Relaxed surfaces of NSr2Na2 (P-3m1)

Miller indices refer to the conventional cell with roughly a = 3.8 Å, c = 13.1 Å. A slab's termination, or an adsorbate's site, needn't be the most stable one. Unless it was free, the lattice is the bulk crystal's, which may come from another functional.

A (0001) slab (1 N, 2 Na and 2 Sr atoms), relaxed in r2SCAN with the first 2 atoms held:
5
Lattice="3.8209 0 0 -1.9104 3.309 0 0 0 25.0251" pbc="T T F"
Na 0 2.206 10.911
Sr 1.91 1.103 14.591
Na 1.91 1.103 7.964
N 0 0 16.007
Sr 0 2.206 17.328

A (0001) slab (1 N, 2 Na and 2 Sr atoms), relaxed in r2SCAN:
5
Lattice="3.8209 0 0 -1.9104 3.309 0 0 0 25.4951" pbc="T T F"
Na 0 2.206 7.9
Sr 1.91 1.103 11.38
N 0 0 12.748
Sr 0 2.206 14.115
Na 1.91 1.103 17.596

A (01-14) slab (6 N, 12 Na and 12 Sr atoms), relaxed in r2SCAN:
30
Lattice="3.8209 0 0 0 18.7678 0 0 0 27.8301" pbc="T T F"
Na 1.91 1.485 7.691
Sr 1.91 12.373 8.018
Sr 1.91 15.687 7.983
N 0 13.989 8.278
Na 1.91 8.006 8.602
Na 0 4.329 9.864
Sr 0 17.996 10.317
N 1.91 16.294 10.525
Sr 0 14.506 10.717
Na 0 10.109 10.969
Na 1.91 6.726 12.079
Sr 1.91 1.682 12.538
N 0 18.708 12.812
Sr 1.91 16.947 13.045
Na 1.91 12.148 13.467
Na 0 8.954 14.363
Sr 0 4.155 14.785
N 1.91 2.393 15.019
Sr 0 0.652 15.292
Na 0 14.376 15.751
Na 1.91 10.993 16.861
Sr 1.91 6.595 17.113
N 0 4.808 17.305
Sr 1.91 3.105 17.513
Na 1.91 16.772 17.966
Na 0 13.095 19.228
N 1.91 7.112 19.552
Sr 0 5.414 19.847
Sr 0 8.728 19.812
Na 0 0.849 20.139

A (01-12) slab (5 N, 10 Na and 10 Sr atoms), relaxed in r2SCAN:
25
Lattice="3.8209 0 0 0 14.8607 0 0 0 28.0087" pbc="T T F"
Sr 0 11.625 7.69
Na 1.91 3.954 8.103
N 1.91 13.112 8.313
Na 1.91 7.851 8.517
Sr 0 14.853 8.452
Sr 1.91 13.017 10.786
Na 0 5.525 10.901
N 0 14.78 11.076
Sr 1.91 1.62 11.382
Na 0 9.297 11.366
Na 1.91 7.03 13.743
Sr 0 14.624 13.666
N 1.91 1.474 14.004
Sr 0 3.184 14.342
Na 1.91 10.778 14.266
Sr 1.91 1.327 16.626
Na 0 8.511 16.643
N 0 3.027 16.933
Na 0 12.283 17.108
Sr 1.91 4.791 17.223
Na 1.91 9.957 19.492
Sr 0 2.954 19.557
N 1.91 4.696 19.696
Na 1.91 13.854 19.906
Sr 0 6.183 20.319

A (01-13) slab (6 N, 12 Na and 12 Sr atoms), relaxed in r2SCAN with the first 10 atoms held:
30
Lattice="3.8209 0 0 -1.9104 16.6008 0 0 0 30.1296" pbc="T T F"
Na 1.91 11.236 13.004
Na 1.91 7.343 13.156
Sr 0 0.224 14.34
N 1.91 1.979 14.406
Sr 0 3.734 14.473
Na 0 13.215 15.657
Na 0 9.322 15.808
Sr 1.91 2.202 16.992
N 0 3.957 17.059
Sr 1.91 5.712 17.125
Na 1.91 7.524 8.096
Na 1.91 3.457 8.162
Sr 1.91 12.827 8.941
Sr 1.91 16.153 9.162
N 0 14.41 9.316
Na 0 5.465 10.63
Na 0 9.397 10.558
Sr 1.91 1.678 11.78
Sr 0 14.749 11.769
N 1.91 16.545 11.763
Na 1.91 15.192 18.309
Na 1.911 11.352 18.453
Sr 0 4.234 19.651
N 1.91 5.972 19.704
Sr 0 7.775 19.664
Na 1.91 0.646 20.915
Na 0 13.257 21.076
N 0 8.065 22.129
Sr 1.91 6.361 22.257
Sr 1.91 9.668 22.483
